Relaxed crystal structures

Rb2HfBr6 (Fm-3m), relaxed in r2SCAN+rVV10:
{"group": "Fm-3m", "cell": {"a": 10.572}, "sites": [["Rb", "8c", 0.25, 0.25, 0.25], ["Hf", "4a", 0, 0, 0], ["Br", "24e", 0.2464, 0, 0]]}

K2SiF6 (Fm-3m), relaxed in PBE0:
{"group": "Fm-3m", "cell": {"a": 8.193}, "sites": [["K", "8c", 0.25, 0.25, 0.25], ["Si", "4a", 0, 0, 0], ["F", "24e", 0.2067, 0, 0]]}

Ba2MgF6 (Fm-3m), relaxed in r2SCAN+rVV10:
{"group": "Fm-3m", "cell": {"a": 8.046}, "sites": [["Ba", "8c", 0.25, 0.25, 0.25], ["Mg", "4a", 0, 0, 0], ["F", "24e", 0.24, 0, 0]]}

K2NiF6 (Fm-3m), relaxed in r2SCAN+rVV10:
{"group": "Fm-3m", "cell": {"a": 7.939}, "sites": [["K", "8c", 0.25, 0.25, 0.25], ["Ni", "4a", 0, 0, 0], ["F", "24e", 0.2237, 0, 0]]}
